Relaxed crystal structures

PtSn4 (Ccce), relaxed in r2SCAN:
{"group": "Ccce", "origin": 2, "cell": {"a": 6.465, "b": 11.516, "c": 6.433}, "sites": [["Pt", "4a", 0, 0.25, 0.25], ["Sn", "16i", 0.3321, 0.1241, 0.0848]]}

MgPtSn2 (Fm-3m), relaxed in r2SCAN:
{"group": "Fm-3m", "cell": {"a": 6.908}, "sites": [["Pt", "4a", 0, 0, 0], ["Mg", "4b", 0.5, 0.5, 0.5], ["Sn", "8c", 0.25, 0.25, 0.25]]}

Pt3Ga3Sn4 (Im-3m), relaxed in r2SCAN:
{"group": "Im-3m", "cell": {"a": 9.307}, "sites": [["Pt", "12e", 0.3461, 0, 0], ["Ga", "12d", 0.25, 0, 0.5], ["Sn", "16f", 0.166, 0.166, 0.166]]}

Pt3Ga4Sn3 (Im-3m), relaxed in r2SCAN:
{"group": "Im-3m", "cell": {"a": 9.162}, "sites": [["Pt", "12e", 0.324, 0, 0], ["Sn", "12d", 0.25, 0, 0.5], ["Ga", "16f", 0.1675, 0.1675, 0.1675]]}

Pt3Zn3Sn4 (Im-3m), relaxed in r2SCAN:
{"group": "Im-3m", "cell": {"a": 9.248}, "sites": [["Pt", "12e", 0.3499, 0, 0], ["Zn", "12d", 0.25, 0, 0.5], ["Sn", "16f", 0.1646, 0.1646, 0.1646]]}

Pt2Sn3Sb3 (R-3), relaxed in r2SCAN:
{"group": "R-3", "cell": {"a": 13.393, "c": 8.096}, "sites": [["Pt", "3b", 0, 0, 0.5], ["Pt", "9d", 0.5, 0, 0.5], ["Sb", "18f", 0.1657, 0.9886, 0.327], ["Sn", "18f", 0.0626, 0.7803, 0.1283]]}

Pt4Sn6Sb3Te3 (R3), relaxed in r2SCAN:
{"group": "R3", "cell": {"a": 13.408, "c": 8.224}, "sites": [["Pt", "3a", 0, 0, 0.5], ["Pt", "9b", 0.5015, 0.0005, 0.5036], ["Sb", "9b", 0.1682, 0.99, 0.3345], ["Te", "9b", 0.8327, 0.016, 0.6732], ["Sn", "9b", 0.0599, 0.7926, 0.1221], ["Sn", "9b", 0.9405, 0.2216, 0.884]]}

Pt4Sn6As3Te3 (R3), relaxed in r2SCAN:
{"group": "R3", "cell": {"a": 13.096, "c": 8.071}, "sites": [["Pt", "3a", 0, 0, 0.485], ["Pt", "9b", 0.5013, 0.0059, 0.5065], ["As", "9b", 0.1676, 0.9915, 0.3328], ["Te", "9b", 0.8308, 0.0138, 0.6701], ["Sn", "9b", 0.0644, 0.802, 0.129], ["Sn", "9b", 0.9359, 0.2259, 0.8754]]}

Pt2Sn3Te3 (R-3), relaxed in r2SCAN:
{"group": "R-3", "cell": {"a": 13.658, "c": 8.173}, "sites": [["Pt", "3b", 0, 0, 0.5], ["Pt", "9d", 0.5, 0, 0.5], ["Te", "18f", 0.1695, 0.9892, 0.3321], ["Sn", "18f", 0.058, 0.7846, 0.1204]]}
